Relaxed structures: CdIr on amorphous SiO2

The learned potential PET-MAD made the oxide and the electrode by melting and quenching. DFT then relaxed the atoms toward forces of 0.1 eV/Å.

A periodic stack of oxide and electrode (Cd34Ir34O68Si34), relaxed in r2SCAN:
170
Lattice="10.5 0 0 0 10.5 0 0 0 26.3985" pbc="T T T"
Si 1.828 7.379 0.094
O 6.097 7.817 0.128
O 1.355 5.829 0.235
O 3.579 1.895 0.279
Si 4.621 8.541 0.285
O 8.586 8.945 0.301
O 7.891 3.236 0.511
Si 2.365 2.639 1.031
Si 7.486 8 0.984
O 6.064 1.4 1.127
O 1.438 8.352 1.336
O 8.276 6.638 1.466
Si 7.404 2.135 1.663
O 1.419 1.629 1.854
O 4.29 8.707 1.851
O 8.502 0.99 2.055
O 2.994 3.718 2.079
O 6.965 8.69 2.343
O 10.114 9.428 2.848
Si 5.457 8.829 2.92
Si 1.19 8.927 2.855
Si 8.588 6.245 3.001
O 6.987 2.81 3.095
Si 9.184 0.197 3.329
Si 1.339 1.278 3.435
O 9.796 5.174 3.444
O 1.962 10.253 3.447
O 5.452 10.265 3.636
Si 3.124 3.682 3.7
O 7.215 5.742 3.713
O 1.791 7.702 3.758
O 5.184 7.603 3.907
O 10.297 1.228 3.955
O 4.605 3.233 4.149
O 9.227 7.354 4.075
O 2.132 2.474 4.217
O 2.837 5.188 4.255
O 8.022 10.305 4.432
Si 6.125 2.833 4.474
Si 2.329 6.621 4.849
Si 9.951 6.083 4.861
Si 6.453 10.395 4.914
Si 7.2 5.46 5.327
O 6.217 1.445 5.363
O 6.723 3.932 5.505
Si 5.154 7.663 5.511
O 0.884 6.23 5.576
O 3.548 7.282 5.78
O 8.758 5.575 5.886
O 5.872 9.145 5.875
O 6.154 6.489 6.043
Cd 10.338 2.417 7.497
Cd 1.437 10.416 7.468
Cd 7.098 2.065 7.995
Cd 2.746 2.419 8.029
Cd 9.566 5.691 8.432
Cd 7.337 7.859 8.678
Cd 2.813 8.09 8.832
Cd 10.165 8.66 8.792
Cd 6.525 4.702 9.083
Cd 5.612 0.015 9.271
Ir 1.113 4.079 9.417
Cd 3.561 5.357 9.377
Ir 8.86 3.264 9.63
Ir 2.975 0.14 9.816
Cd 8.459 0.543 10.174
Ir 0.951 6.667 10.247
Cd 0.679 1.569 10.47
Ir 5.599 6.809 10.561
Cd 3.623 2.633 10.719
Cd 8.507 6.678 11.137
Ir 4.413 8.895 11.12
Ir 7.069 8.997 11.271
Ir 10.134 4.546 11.472
Ir 1.865 8.861 11.474
Ir 9.758 8.927 11.627
Ir 7.391 4.352 11.68
Ir 2.176 4.859 11.826
Ir 4.922 4.654 12.005
Ir 8.855 2.333 12.248
Cd 6.052 2 12.477
Cd 3.174 0.536 12.661
Ir 0.602 6.832 12.764
Ir 0.345 0.405 12.906
Ir 0.859 2.944 13.109
Ir 8.263 10.392 13.119
Cd 3.564 7.037 13.156
Cd 6.559 6.749 13.303
Cd 5.576 9.612 13.513
Ir 3.359 3.26 13.585
Cd 9.167 4.661 14.024
Ir 1.46 8.887 14.115
Cd 5.916 4.167 14.668
Ir 9.617 1.834 14.765
Cd 1.667 5.092 14.793
Ir 9.969 7.326 14.944
Ir 1.803 1.279 14.969
Ir 4.544 1.351 14.975
Ir 7.082 1.55 15.025
Ir 7.673 8.638 15.201
Ir 9.926 9.877 15.256
Ir 3.415 9.473 15.42
Ir 5.194 7.643 15.63
Ir 7.689 6.111 15.781
Ir 3.296 3.254 16.24
Ir 5.884 10.094 16.313
Ir 8.342 3.455 16.395
Cd 2.002 7.45 16.607
Ir 10.132 5.534 16.733
Cd 0.545 2.896 16.88
Cd 4.9 5.426 17.117
Cd 8.375 0.59 17.286
Cd 1.06 10.305 17.341
Cd 5.863 2.627 17.352
Cd 3.612 0.8 17.589
Cd 9.472 8.141 17.672
Cd 2.065 4.971 17.985
Cd 6.606 7.924 17.986
Cd 7.93 5.343 18.447
O 2.869 9.59 20.206
O 7.427 0.292 20.421
O 2.883 1.961 20.382
O 4.188 4.448 20.364
O 4.535 7.196 20.491
O 9.541 8.978 20.598
O 5.381 2.155 20.852
Si 4.08 8.722 20.912
Si 2.502 0.506 20.999
O 5.179 9.934 20.956
Si 3.98 2.974 21.058
O 0.897 0.465 21.165
Si 6.087 0.762 21.234
Si 4.489 5.758 21.318
Si 8.169 9.617 21.269
Si 10.442 9.805 21.727
O 7.106 8.588 21.954
O 5.798 5.297 22.242
O 3.217 5.815 22.344
O 3.294 0.5 22.449
O 3.55 8.443 22.425
O 9.086 10.404 22.42
O 3.481 3.27 22.596
O 6.639 1.022 22.748
O 0.744 8.881 22.772
Si 3.702 9.724 23.394
Si 3.169 4.633 23.463
Si 6.527 8.498 23.489
O 5.296 9.569 23.799
Si 5.871 5.509 23.899
O 5.857 7.117 23.916
Si 6.997 1.512 24.239
O 1.746 4.682 24.236
O 8 2.783 24.252
O 7.918 8.62 24.299
Si 1.007 9.145 24.349
O 4.462 4.883 24.455
O 2.513 9.768 24.515
O 7.11 5.023 24.864
O 10.257 9.999 24.945
O 5.576 1.797 24.987
O 7.78 0.476 25.207
O 1.002 7.766 25.155
Si 8.696 9.663 25.254
Si 8.211 3.907 25.412
O 9.746 4.512 25.411
Si 0.881 4.617 25.63
O 3.424 7.595 26.137
O 4.694 10.08 26.194
O 1.376 3.271 26.344
Si 4.975 1.169 26.36

A periodic stack of oxide and electrode (Cd34Ir34O68Si34), relaxed in r2SCAN:
170
Lattice="10.5 0 0 0 10.5 0 0 0 27.4257" pbc="T T T"
O 1.468 6.304 0.009
O 3.661 0.423 0.187
O 2.698 4 0.711
O 5.292 8.955 0.953
O 10.043 7.942 1.125
Si 6.686 8.166 1.104
Si 0.537 6.675 1.295
O 7.835 9.25 1.428
Si 4.245 10.092 1.415
O 10.206 5.29 1.504
O 1.692 1.744 1.975
O 2.983 9.275 2.028
O 10.074 10.483 1.987
Si 2.431 3.208 2.121
Si 9.307 9.061 2.059
O 6.533 7.038 2.293
O 4.963 0.7 2.36
O 9.87 2.697 2.429
Si 0.244 1.315 2.623
O 1.446 7.134 2.571
Si 10.346 4.229 2.725
O 3.798 2.963 2.939
O 1.443 4.116 3.041
O 3.968 6.959 2.965
Si 2.724 8.01 3.004
Si 5.447 7.363 3.45
Si 4.531 1.664 3.574
O 9.076 8.511 3.578
O 5.538 8.998 3.75
O 9.564 4.989 3.887
O 0.474 0.873 4.184
O 5.787 2.261 4.426
O 2.585 8.689 4.472
O 3.586 0.792 4.556
O 8.527 2.351 4.701
O 7.202 4.574 5
O 5.712 7.039 5.046
Si 7.045 2.934 5.127
Si 8.716 5.201 5.221
Si 8.807 8.412 5.177
Si 3.171 9.939 5.347
Si 5.806 8.681 5.363
O 8.83 6.801 5.597
Si 0.339 0.27 5.681
O 7.364 9.018 5.69
O 9.953 9.39 5.818
O 4.54 9.396 6.112
O 1.848 10.384 6.227
Si 9.037 2.578 6.289
O 9.45 4.198 6.339
O 10.146 1.452 6.592
O 7.402 2.527 6.73
Cd 9.75 5.866 8.299
Cd 1.051 9.197 8.595
Cd 6.52 1.195 8.68
Cd 2.282 5.301 8.982
Cd 4.664 3.941 9.131
Cd 5.96 6.617 9.224
Cd 3.711 0.609 9.538
Cd 8.612 9.685 9.534
Ir 5.783 9.295 9.827
Ir 0.722 1.28 9.933
Ir 8.143 4.403 9.953
Ir 0.155 3.829 10.114
Cd 3.397 7.907 10.079
Ir 8.742 1.887 10.312
Ir 0.63 7.037 10.293
Ir 8.392 7.096 10.339
Ir 2.56 2.982 10.679
Ir 6.372 2.959 10.94
Ir 0.549 9.528 11.205
Ir 6.57 0.507 11.457
Ir 6.703 5.471 11.799
Ir 2.268 0.768 11.937
Ir 1.674 5.119 11.881
Ir 9.479 5.435 11.91
Ir 4.269 4.504 12.05
Ir 4.363 9.625 12.287
Ir 8.9 10.459 12.311
Ir 4.601 1.87 12.435
Cd 6.986 8.34 12.358
Ir 4.596 7.049 12.518
Cd 10.3 2.448 12.602
Ir 1.905 7.664 12.554
Ir 9.765 7.906 12.669
Ir 2.434 3.042 13.377
Cd 7.382 3.163 13.439
Ir 0.746 9.969 13.705
Ir 3.036 5.691 14.096
Ir 0.429 5.892 14.116
Cd 6.094 0.247 14.209
Ir 5.609 5.26 14.215
Cd 8.138 6.202 14.314
Ir 3.183 0.487 14.382
Ir 3.32 8.426 14.498
Cd 8.837 1 14.861
Ir 9.567 3.791 14.957
Ir 0.957 1.648 15.21
Cd 4.506 2.987 15.174
Cd 9.886 8.29 15.418
Cd 5.616 7.496 15.639
Ir 1.611 4.134 15.656
Ir 1.905 6.943 16.156
Ir 1.832 9.63 16.218
Cd 7.177 4.151 16.306
Cd 7.406 9.562 16.443
Cd 4.635 10.203 16.688
Cd 10.123 5.631 16.977
Cd 2.722 1.769 17.211
Cd 10.224 2.896 17.461
Cd 10.202 0.185 17.555
Cd 3.113 5.017 17.698
Cd 7.833 7.014 17.751
Cd 5.175 2.974 18.13
Cd 7.654 1.547 18.171
Cd 0.351 8.062 18.25
Cd 3.324 8.075 18.204
Cd 5.553 5.839 18.802
Cd 5.69 8.866 19.395
Cd 8.41 9.4 19.422
O 0.325 3.24 20.234
O 2.606 2.131 21.047
O 5.092 0.956 21.254
Si 1.014 2.148 21.301
O 6.214 5.673 21.274
O 0.451 0.625 21.382
Si 10.323 4.184 21.516
O 8.707 4.285 21.469
O 0.221 8.332 21.509
Si 4.04 2.142 21.76
O 4.718 3.59 21.792
O 0.386 5.683 21.845
Si 7.675 5.404 22.029
O 8.537 6.763 22.154
Si 10.143 7.045 22.338
Si 0.352 9.781 22.29
Si 5.408 4.856 22.498
O 0.537 3.119 22.556
Si 5.049 0.297 22.766
O 4.334 9.353 22.921
O 1.694 9.683 23.194
O 9.482 9.795 23.195
O 3.96 1.47 23.262
O 6.853 4.713 23.303
O 4.287 5.542 23.406
O 6.414 0.41 23.622
O 10.287 7.464 23.931
Si 3.036 9.137 23.903
O 2.928 7.573 24.298
Si 9.335 8.713 24.43
O 10.498 1.67 24.698
Si 3.968 6.409 24.742
O 7.892 8.019 24.679
O 5.371 7.105 25.175
O 3.319 9.972 25.245
Si 6.484 0.531 25.252
O 7.952 1.097 25.682
O 5.188 1.381 25.748
Si 6.617 7.995 25.682
O 9.74 9.668 25.7
Si 9.56 0.806 25.768
O 2.478 1.878 25.848
Si 0.927 2.324 25.921
O 3.308 5.428 25.866
O 6.234 9.554 25.859
Si 3.674 0.816 26.066
O 1.033 3.941 26.134
Si 2.132 4.912 26.886
O 10.417 1.521 27.007
O 7.022 7.416 27.139

A periodic stack of oxide and electrode (Cd34Ir34O68Si34), relaxed in r2SCAN:
170
Lattice="10.5 0 0 0 10.5 0 0 0 27.5761" pbc="T T T"
O 0.204 2.306 0.118
Si 2.428 5.556 0.085
Si 0.925 9.738 0.259
Si 10.247 6.819 0.626
O 0.912 5.69 0.663
O 0.409 8.281 0.655
Si 3.372 3.055 1.24
O 3.314 4.691 1.15
O 5.832 8.536 1.204
O 0.885 0.221 1.541
Si 0.624 1.826 1.624
O 9.197 6.793 1.839
O 4.646 2.408 1.974
O 2.013 2.57 1.99
O 6.477 0.447 2.296
Si 6.291 9.327 2.539
O 9.911 2.125 2.656
Si 5.692 1.71 2.985
O 7.729 8.704 3.054
Si 8.811 7.486 3.246
O 4.98 9.131 3.501
O 6.582 2.928 3.59
O 10.255 7.796 4.003
O 2.583 0.171 4.13
O 8.095 6.333 4.112
Si 9.782 2.558 4.222
O 4.988 1.03 4.283
O 9.752 4.182 4.255
Si 4.122 10.156 4.44
O 4.02 4.465 4.517
O 1.72 5.867 4.779
O 0.616 1.941 4.87
O 8.425 2.095 5.057
Si 8.868 5.285 5.07
Si 7.068 3.064 5.151
Si 0.606 7.01 5.189
Si 1.919 1.1 5.326
Si 3.18 5.558 5.44
O 3.098 2.152 5.764
Si 4.129 3.379 5.78
O 7.656 4.459 5.751
O 3.797 6.963 5.889
O 3.975 9.49 5.898
O 5.677 2.917 6.037
O 9.928 6.152 5.964
O 1.463 8.107 6.025
O 1.537 0.271 6.633
Si 3.075 8.291 6.612
O 3.351 4.506 6.759
Cd 10.08 9.726 7.144
Cd 2.256 1.293 8.419
Cd 6.799 1.139 8.697
Cd 9.659 1.677 8.929
Cd 2.347 4.632 9.108
Cd 3.22 8.41 9.165
Ir 8.588 9.652 9.276
Cd 7.616 6.789 9.384
Cd 10.427 7.611 9.448
Cd 10.03 4.745 9.728
Cd 7.312 3.795 9.898
Cd 4.679 5.901 9.977
Cd 5.947 9.222 10.042
Cd 4.778 2.57 10.172
Ir 1.346 2.549 10.523
Cd 3.056 0.389 11.041
Cd 0.257 10.167 11.106
Cd 2.04 6.768 11.265
Ir 8.113 0.432 11.506
Ir 8.33 8.402 11.542
Ir 9.528 2.609 11.551
Ir 3.206 4.06 11.829
Ir 6.193 7.086 11.918
Ir 4.028 8.539 11.89
Ir 8.41 5.197 12.122
Ir 5.693 0.56 12.203
Ir 5.8 4.573 12.153
Cd 0.658 4.571 12.553
Ir 7.22 2.542 12.729
Ir 10.268 7.334 12.727
Cd 1.471 1.595 13.208
Ir 4.053 6.131 13.201
Ir 1.632 8.991 13.227
Ir 4.55 2.551 13.402
Ir 3.767 0.055 13.799
Ir 5.896 8.954 13.797
Cd 9.25 9.837 13.828
Ir 7.843 7.209 13.853
Cd 9.458 2.681 14.346
Ir 7.185 4.673 14.413
Ir 1.675 6.482 14.362
Ir 2.63 3.953 14.636
Ir 9.638 5.58 14.597
Ir 3.597 8.142 14.776
Cd 6.699 1.106 14.981
Ir 5.738 6.716 15.302
Ir 5.039 4.149 15.518
Ir 1.668 10.094 15.557
Ir 3.938 1.79 15.76
Ir 1.144 2.077 15.925
Cd 10.409 8.01 15.936
Ir 7.471 9.031 15.899
Ir 4.853 9.899 16.219
Ir 0.807 4.87 16.277
Ir 3.369 5.924 16.364
Cd 9.6 0.291 16.629
Cd 8.575 3.764 16.817
Cd 8.133 6.569 16.879
Ir 2.885 3.499 17.386
Cd 2.66 8.451 17.544
Cd 5.483 7.645 17.83
Cd 5.555 2.658 17.889
Cd 6.912 0.129 18.026
Cd 2.779 0.78 18.064
Cd 0.415 3.043 18.383
Cd 1.628 5.993 18.57
Cd 7.078 4.915 18.997
Cd 4.32 5.117 19.053
O 7.505 1.468 20.431
O 9.844 2.797 20.666
O 10.036 0.112 20.929
Si 9.056 1.403 21.058
O 10.463 7.901 21.19
O 0.526 5.196 21.344
O 5.912 0.101 21.941
Si 10.25 3.847 21.852
Si 6.858 1.423 21.993
Si 10.244 9.335 21.952
Si 0.553 6.663 22.082
O 8.42 1.471 22.565
O 2.038 7.092 22.587
O 8.94 4.364 22.684
O 8.836 9.238 22.744
O 3.782 9.078 22.824
O 0.639 2.947 22.869
O 1.078 9.496 22.908
O 6.049 2.47 22.951
Si 5.142 9.867 23.189
Si 2.341 8.515 23.335
O 10.102 6.556 23.401
O 6.318 8.871 23.745
Si 9.312 5.269 23.999
Si 7.889 9.253 24.042
O 4.709 0.585 24.188
Si 5.319 2.095 24.375
Si 0.474 2.958 24.487
O 7.843 0.213 24.714
O 4.273 3.247 24.783
O 10.382 4.421 24.881
O 8.028 5.711 24.864
O 2.414 8.278 24.941
O 9.962 1.877 25.095
O 1.873 2.549 25.131
O 8.533 8.256 25.108
O 6.265 1.984 25.684
Si 3.078 3.289 25.878
Si 8.156 6.937 25.933
Si 7.243 0.777 26.106
O 2.577 4.782 26.238
O 4.649 8.615 26.293
Si 3.076 8.363 26.424
Si 9.902 1.383 26.627
O 10.469 10.368 26.69
O 6.813 7.256 26.755
O 9.405 6.57 26.859
O 6.673 10.008 26.892
O 8.358 1.415 27.067
Si 5.987 8.589 27.182
O 2.418 9.596 27.236
O 3.434 2.531 27.266
O 2.938 7.043 27.343

A periodic stack of oxide and electrode (Cd34Ir34O68Si34), relaxed in r2SCAN:
170
Lattice="10.5 0 0 0 10.5 0 0 0 26.7306" pbc="T T T"
Si 7.099 3.798 0.102
O 5.825 4.798 0.078
Si 4.278 5.219 0.343
O 10.399 2.638 0.501
O 2.423 1.804 0.589
O 8.455 4.533 0.593
O 8.505 9.41 0.966
O 6.875 2.556 1.129
O 0.465 5.153 1.113
Si 9.84 3.985 1.214
O 4.092 6.589 1.204
Si 3.104 7.87 1.194
O 3.641 4.053 1.263
Si 3.263 2.568 1.728
O 1.662 7.441 1.783
O 9.508 7.171 1.916
O 4.601 1.7 1.989
Si 0.448 6.443 2.096
O 3.736 9.031 2.122
Si 8.899 8.607 2.304
Si 6.099 2.09 2.461
O 9.584 3.762 2.814
O 2.291 2.71 3.014
O 7.521 8.546 3.164
O 10.04 9.272 3.243
O 6.938 0.918 3.263
O 5.932 3.297 3.55
O 0.489 5.866 3.624
O 6.817 6.012 3.558
Si 3.999 9.197 3.687
O 0.171 1.194 3.763
Si 6.602 7.568 4.025
O 4.459 0.187 4.115
Si 10.156 4.56 4.117
Si 1.337 2.237 4.212
O 5.101 8.099 4.152
O 2.606 9.078 4.509
Si 10.179 10.318 4.46
Si 7.379 0.765 4.842
O 0.641 3.535 4.897
Si 7.415 5.611 5.049
O 8.91 5.033 5.053
O 8.717 10.457 5.109
O 2.226 1.361 5.231
Si 6.115 3.137 5.155
O 7.482 2.284 5.403
O 7.247 7.201 5.545
Si 2.233 10.261 5.585
Si 4.753 0.611 5.675
O 4.885 2.239 5.74
O 0.642 9.921 5.73
O 6.275 0.007 5.809
O 6.366 4.607 5.779
O 3.59 10.341 6.55
Cd 7.586 8.543 7.598
Cd 2.142 4.426 8.257
Cd 4.994 4.495 8.368
Cd 9.754 4.606 8.606
Cd 9.048 0.276 8.768
Cd 6.653 2.07 8.786
Cd 3.359 7.017 9.023
Cd 9.935 7.51 9.032
Cd 3.749 1.867 9.126
Cd 0.938 1.872 9.314
Cd 6.117 6.883 9.437
Ir 8.99 2.546 10.208
Ir 7.052 4.452 10.174
Ir 7.934 8.758 10.247
Ir 1.163 6.022 10.319
Cd 1.785 8.698 10.834
Cd 5.192 9.368 10.775
Ir 7.308 0.663 11.202
Cd 2.919 3.963 11.163
Ir 5.413 2.409 11.31
Ir 9.333 5.086 11.28
Cd 9.88 0.132 11.837
Ir 7.434 6.666 11.922
Cd 2.772 1.114 12.013
Ir 9.836 7.664 12.074
Ir 0.043 2.971 12.25
Ir 5.517 4.821 12.184
Cd 3.295 6.624 12.173
Ir 7.848 3.205 12.384
Ir 0.888 5.412 12.848
Ir 7.563 9.08 12.78
Ir 3.722 9.273 13.099
Ir 5.633 0.496 13.211
Ir 1.258 9.417 13.416
Ir 5.565 7.404 13.542
Ir 4.54 2.826 13.682
Ir 2.064 3.289 13.791
Ir 0.537 1.309 14.108
Ir 6.947 5.114 14.261
Ir 4.289 5.235 14.547
Ir 0.404 7.326 14.521
Ir 7.255 2.479 14.594
Cd 9.55 4.276 14.683
Cd 8.25 7.422 14.962
Ir 7.531 10.369 14.997
Ir 3.195 7.508 15.098
Ir 9.991 9.769 15.211
Ir 1.759 5.303 15.289
Ir 5.143 9.312 15.306
Cd 2.721 0.323 15.496
Ir 5.265 1.35 15.744
Ir 9.191 1.717 15.982
Ir 3.49 3.209 16.017
Ir 5.693 6.764 16.09
Cd 6.093 3.991 16.689
Cd 1.026 2.808 16.762
Cd 1.26 8.467 16.926
Cd 0.038 5.889 17.318
Cd 7.145 8.865 17.351
Cd 3.593 5.469 17.571
Cd 4.038 8.362 17.73
Cd 7.161 1.19 17.756
Cd 10.185 0.175 17.947
Cd 8.962 3.575 17.935
Cd 7.701 6.133 17.878
Cd 4.102 1.728 18.16
Cd 2.15 10.192 19.259
Cd 5.455 10.066 19.486
O 4.623 4.151 19.624
Si 3.354 2.831 20.285
O 2.024 3.873 20.534
O 7.083 3.142 20.616
O 9.879 2.883 20.697
O 1.987 1.527 20.797
Si 5.58 3.839 20.895
O 8.37 0.836 21.211
Si 0.985 2.761 21.167
O 9.842 8.925 21.156
Si 8.399 2.472 21.319
O 4.482 2.802 21.571
O 8.065 6.752 21.555
O 5.892 5.197 21.758
Si 9.189 10.208 22.009
Si 9.072 7.859 22.163
Si 6.906 6.143 22.556
O 0.847 2.835 22.78
O 8.264 2.842 22.884
O 8.281 9.144 22.89
O 10.243 0.413 23.018
O 10.008 7.108 23.253
O 6.284 7.461 23.258
O 1.806 5.079 23.519
O 7.603 5.292 23.734
Si 0.859 3.854 23.99
Si 8.287 3.884 24.108
O 2.958 7.357 24.06
O 4.655 9.365 24.294
O 9.837 4.189 24.453
O 0.72 9.018 24.549
Si 5.97 8.368 24.551
Si 0.059 10.489 24.553
Si 2.331 6.017 24.706
Si 10.482 7.585 24.737
Si 3.769 8.264 25.118
O 7.448 3.254 25.344
O 1.029 0.956 25.351
O 1.589 3.386 25.354
O 0.965 6.529 25.448
O 7.019 9.157 25.449
O 9.198 10.48 25.422
O 5.117 7.413 25.577
O 3.384 5.353 25.729
O 9.22 7.819 25.716
Si 8.476 9.212 26.092
Si 1.205 2.192 26.354
O 2.92 8.55 26.459

A periodic stack of oxide and electrode (Cd34Ir34O68Si34), relaxed in r2SCAN:
170
Lattice="10.5 0 0 0 10.5 0 0 0 27.3032" pbc="T T T"
O 5.782 4.25 0.226
Si 0.823 5.917 0.404
O 1.443 1.637 0.557
Si 0.491 2.97 0.707
O 4.747 7.91 0.898
O 7.565 9.418 0.869
O 1.02 4.445 1.064
O 1.01 9.566 1.073
O 0.411 7.022 1.52
Si 5.683 4.977 1.658
O 9.855 2.71 1.848
O 6.91 6.106 1.787
O 4.205 5.606 1.896
Si 1.131 8.345 2.146
Si 4.112 7.218 2.216
O 6.306 0.386 2.432
O 2.646 7.862 2.448
Si 7.6 9.875 2.39
O 9.067 0.02 2.685
O 6.268 4.18 2.989
O 8.92 4.857 3.152
Si 7.401 5.391 3.2
Si 9.668 3.44 3.287
O 4.99 7.426 3.532
O 7.35 8.719 3.491
O 0.436 8.911 3.514
Si 5.581 0.612 3.838
Si 10.211 10.339 3.838
O 0.897 1.001 3.926
O 4.37 1.682 3.941
O 0.644 3.618 3.962
O 8.838 2.51 4.315
Si 6.327 7.796 4.39
O 7.17 6.354 4.463
O 5.051 9.756 4.555
O 6.755 1.143 4.818
Si 1.104 2.346 4.863
O 9.4 0.054 5.248
Si 3.902 1.811 5.512
O 2.559 2.715 5.457
Si 9.124 1.625 5.663
O 6.064 8.141 5.956
O 3.606 0.401 6.206
O 0.1 2.169 6.152
Si 4.837 9.543 6.263
Si 6.493 1.45 6.388
O 5.181 2.468 6.379
Cd 2.389 5.328 6.677
O 8.003 1.887 6.811
O 6.03 0.046 7.058
Cd 9.837 5.777 7.346
Cd 6.341 6.438 7.672
Cd 3.599 8.232 8.041
Cd 0.25 8.731 8.127
Cd 1.286 0.773 8.369
Cd 3.9 2.974 8.654
Ir 4.009 5.665 8.789
Ir 1.544 6.468 8.945
Ir 7.987 4.802 9.178
Cd 0.234 4.057 9.442
Cd 5.98 0.296 9.482
Ir 9.449 6.94 9.856
Ir 7.141 2.596 10.371
Ir 5.577 4.545 10.354
Cd 9.712 1.628 10.501
Ir 2.056 2.265 10.493
Cd 8.228 9.289 10.538
Cd 3.282 10.319 10.453
Ir 7.06 6.619 10.661
Ir 3.063 7.365 10.826
Ir 5.371 8.453 10.789
Ir 2.964 4.66 11.219
Cd 0.723 9.056 11.291
Ir 4.569 2.33 11.402
Ir 0.759 6.178 11.422
Cd 8.732 4.698 11.926
Cd 6.507 0.173 12.311
Ir 0.724 3.624 12.286
Ir 4.996 6.1 12.273
Ir 9.239 7.507 12.566
Cd 2.087 1.297 13.028
Cd 6.727 3.103 12.992
Cd 3.791 8.946 12.989
Ir 6.682 7.815 13.201
Ir 2.588 6.345 13.252
Cd 9.299 1.647 13.366
Ir 4.033 4.074 13.672
Ir 4.767 1.48 14.028
Ir 0.096 5.633 14.008
Ir 6.171 5.493 14.393
Cd 0.999 8.39 14.406
Cd 8.716 9.518 14.695
Ir 0.593 3.189 14.822
Ir 8.398 6.617 14.82
Ir 5.777 9.627 14.832
Ir 8.409 3.995 14.913
Ir 3.019 10.319 15.17
Ir 0.585 0.539 15.256
Ir 7.259 1.367 15.25
Cd 4.244 7.267 15.311
Ir 2.249 5.075 15.373
Ir 3.071 2.615 15.6
Ir 5.702 3.383 15.723
Ir 4.905 0.955 16.612
Cd 9.437 2.181 16.858
Cd 0.108 6.009 16.884
Ir 8.537 7.645 16.994
Cd 7.031 5.373 17.184
Cd 10.449 9.476 17.434
Cd 6.949 9.762 17.436
Cd 4.061 8.956 17.592
Cd 2.238 0.786 17.711
Cd 1.355 3.575 17.675
Cd 3.285 6.117 17.797
Cd 6.929 2.178 18.054
Cd 4.262 3.377 18.112
Cd 8.507 7.934 19.54
O 8.854 4.105 20.258
O 0.76 5.452 20.609
O 0.829 2.713 20.689
Si 10.415 4.052 20.866
O 2.006 0.275 21.625
O 2.045 7.903 21.643
Si 8.285 4.442 21.793
Si 1.481 6.336 21.822
Si 1.119 1.648 21.909
O 8.197 6.075 21.899
O 9.139 8.472 21.92
O 10.121 0.914 22.092
O 2.607 5.275 22.342
O 6.959 3.745 22.38
O 9.759 4.014 22.421
Si 1.921 9.348 22.466
Si 9.612 9.94 22.625
O 0.25 6.551 22.838
Si 9.213 7.015 22.762
O 1.896 2.666 23.008
O 4.41 3.455 23.203
Si 2.866 3.991 23.337
O 0.486 9.38 23.285
O 8.202 10.223 23.333
Si 5.972 3.186 23.575
O 2.977 9.528 23.675
O 6.328 1.597 23.794
O 8.738 6.872 24.286
Si 7.605 0.786 24.383
O 8.823 1.822 24.702
O 2.653 4.747 24.796
O 6.296 3.934 24.959
O 2.116 7.507 24.96
Si 2.563 9.082 25.188
Si 2.842 6.168 25.588
O 7.351 10.455 25.747
O 4.41 6.54 25.811
Si 8.916 6.607 25.88
O 1.512 10.115 25.902
O 3.885 9.114 26.102
O 6.345 8.158 26.155
Si 9.15 2.059 26.268
O 7.821 5.498 26.335
Si 6.959 4.128 26.419
O 10.31 6.01 26.445
O 8.854 8.142 26.419
O 10.332 3.122 26.524
Si 4.84 7.905 26.599
Si 7.563 9.095 26.624
O 7.806 2.791 26.844
O 9.764 0.653 26.905
O 2.292 6.161 27.103
Si 0.827 0.221 27.262
